Relaxed structures from a DFT study of one Al atom on free-standing monolayer h-BN with a four-atom hole (one N and its three neighbours)

They can include metastable forms and reference structures, such as a clean host or a free molecule. Learned potentials proposed many of the starting structures, and made any amorphous part.

A slab (AlB33N35, net moment 1 μB), relaxed in r2SCAN+rVV10:
69
Lattice="14.9964 0 0 -7.4982 12.9873 0 0 0 14" pbc="T T F"
N 13.7 2.226 6.426
B 12.444 2.891 6.513
N 12.476 4.339 6.511
N 8.688 2.188 6.634
N 11.185 2.21 6.559
B 9.935 2.918 6.586
N -0.021 4.33 6.632
N 9.958 4.353 6.591
B -1.262 5.052 6.561
B 11.224 5.053 6.572
N -1.236 6.492 6.581
N 1.262 6.512 6.626
B 0.014 7.226 6.605
N 0.027 8.671 6.621
N 2.535 8.703 6.626
B 1.274 9.407 6.62
B 3.793 9.444 6.646
N 1.264 10.852 6.63
N 3.784 10.896 6.638
N 6.348 10.997 6.624
B 2.508 11.586 6.646
B 5.064 11.634 6.647
N 7.444 0.016 6.674
N 9.956 0.039 6.661
B 6.164 0.719 6.708
B 8.691 0.748 6.654
B 11.197 0.789 6.662
N 6.18 2.166 6.693
B 4.924 2.871 6.733
B 7.433 2.9 6.667
N 4.962 4.333 6.74
N 7.456 4.345 6.687
B 1.24 5.063 6.684
B 3.737 5.085 6.742
B 6.214 5.072 6.723
B 8.71 5.071 6.68
N -3.742 6.484 6.655
N 3.765 6.541 6.699
N 6.244 6.529 6.743
B -2.485 7.201 6.659
B 2.516 7.252 6.651
B 5.02 7.285 6.714
N 5.058 8.75 6.685
B -1.226 9.379 6.695
B 6.329 9.506 6.746
N -1.232 10.824 6.709
B 0 11.56 6.664
N 12.394 0.057 6.848
B 3.574 0.656 6.799
N 3.663 2.126 6.784
B -0.049 2.853 6.751
N 2.486 4.357 6.783
N 8.736 6.508 6.777
B 10.01 7.195 6.804
B 7.497 7.255 6.815
N -2.462 8.634 6.758
B -2.485 11.53 6.825
N -2.592 12.972 6.77
B 2.461 2.899 6.898
N 7.529 8.705 6.927
Al 7.937 11.989 6.933
N -5.166 12.83 6.892
N -4.949 8.607 7.007
B -3.699 9.33 6.958
N -3.666 10.763 7.038
N 1.187 2.324 7.159
B 8.814 9.332 7.199
B -4.904 11.435 7.223
N -6.073 10.692 7.574

A slab (AlB33N35, net moment 1 μB), relaxed in r2SCAN+rVV10:
69
Lattice="14.9964 0 0 -7.4982 12.9873 0 0 0 14" pbc="T T F"
N -1.215 2.31 6.251
N 2.617 0.032 6.371
N 5.044 0.024 6.649
B 3.8 0.771 6.62
B 0.037 2.847 6.609
B 12.518 2.886 6.562
N -2.498 4.346 6.628
N -3.782 10.879 6.636
B -5.06 11.618 6.612
B 6.305 0.733 6.748
N 0.014 4.32 6.713
B -1.248 5.053 6.684
B 11.248 5.075 6.723
N -1.266 6.5 6.735
N 11.224 6.531 6.747
B -2.521 7.24 6.727
N -2.536 8.69 6.713
B -3.795 9.43 6.704
B -1.274 9.393 6.749
N -1.262 10.837 6.726
B -2.506 11.57 6.655
N 7.552 0.001 6.794
B 8.83 0.706 6.848
N 11.327 2.112 6.753
N 3.803 2.19 6.78
N 6.302 2.174 6.819
N 8.81 2.153 6.846
B 2.542 2.87 6.84
B 10.066 2.859 6.804
N 10.026 4.323 6.792
B 1.256 5.037 6.836
B -0.017 7.213 6.814
B 9.97 7.275 6.826
N -0.028 8.656 6.829
N 9.934 8.741 6.803
N -6.343 10.993 6.769
B 0.001 11.545 6.8
B 11.422 0.645 6.879
N 1.283 2.206 6.913
B 5.053 2.9 6.853
B 7.556 2.886 6.864
N 2.511 4.318 6.899
N 7.534 4.333 6.922
B 8.775 5.062 6.879
N 1.232 6.476 6.879
N 8.747 6.52 6.915
B 1.224 9.366 6.942
B 8.669 9.501 6.926
N 1.231 10.81 6.911
N 2.591 12.961 6.917
N 5.03 4.333 6.958
B 3.764 5.034 6.97
B 6.28 5.056 6.991
N 3.735 6.466 7.044
B 2.479 7.186 7.005
B 2.484 11.521 7.023
Al 7.052 11.984 7.038
N 5.164 12.826 7.026
N 6.258 6.496 7.09
B 4.983 7.182 7.146
B 7.498 7.247 7.057
N 2.456 8.621 7.075
N 7.472 8.701 7.159
B 3.697 9.324 7.246
N 4.949 8.601 7.308
N 3.665 10.76 7.266
B 6.189 9.334 7.437
B 4.906 11.441 7.399
N 6.084 10.709 7.749

A slab (AlB33N35, net moment 1 μB), relaxed in r2SCAN+rVV10:
69
Lattice="14.9964 0 0 -7.4982 12.9873 0 0 0 14" pbc="T T F"
N 1.222 2.312 6.249
N 12.386 0.034 6.359
N 9.96 0.026 6.646
B 11.204 0.772 6.617
B -0.029 2.849 6.612
B 2.486 2.887 6.563
N 2.506 4.348 6.632
N 3.789 10.88 6.633
B 5.067 11.62 6.606
B 8.699 0.735 6.749
N -0.006 4.322 6.723
B 1.256 5.054 6.692
B 3.756 5.077 6.727
N 1.273 6.502 6.747
B 2.528 7.242 6.734
N 2.543 8.691 6.718
B 3.802 9.431 6.706
N 1.269 10.839 6.73
B 2.513 11.572 6.653
N 7.452 0.003 6.796
N 3.678 2.114 6.753
N 6.194 2.155 6.849
N 8.702 2.175 6.824
N 11.202 2.191 6.785
B 4.938 2.861 6.806
B 12.462 2.871 6.849
N 4.979 4.325 6.795
N 3.781 6.532 6.752
B 0.024 7.214 6.83
B 5.034 7.277 6.831
N 0.035 8.658 6.843
N 5.07 8.743 6.804
B 1.281 9.394 6.757
N 6.35 10.996 6.766
B 0.006 11.547 6.805
B 3.582 0.647 6.879
B 6.174 0.708 6.85
N -1.274 2.207 6.917
B 7.448 2.888 6.869
B 9.952 2.901 6.862
N 7.47 4.334 6.931
N 12.494 4.319 6.915
B -1.248 5.038 6.851
B 6.229 5.063 6.886
N -1.224 6.478 6.899
N 6.257 6.521 6.921
B 6.335 9.504 6.927
N -1.223 10.812 6.921
N -2.583 12.962 6.92
N 9.975 4.334 6.973
B 11.24 5.035 6.988
B 8.724 5.058 7.004
B -2.471 7.187 7.025
B -1.216 9.367 6.956
B -2.476 11.523 7.03
Al 7.952 11.987 7.034
N -5.157 12.828 7.025
N -3.728 6.467 7.065
N 8.746 6.497 7.104
B 7.506 7.248 7.066
N -2.449 8.623 7.093
B 10.021 7.184 7.164
N 7.532 8.703 7.165
N -4.942 8.603 7.323
B -3.69 9.326 7.261
N -3.657 10.762 7.275
B 8.815 9.336 7.445
B -4.9 11.444 7.402
N -6.079 10.713 7.751
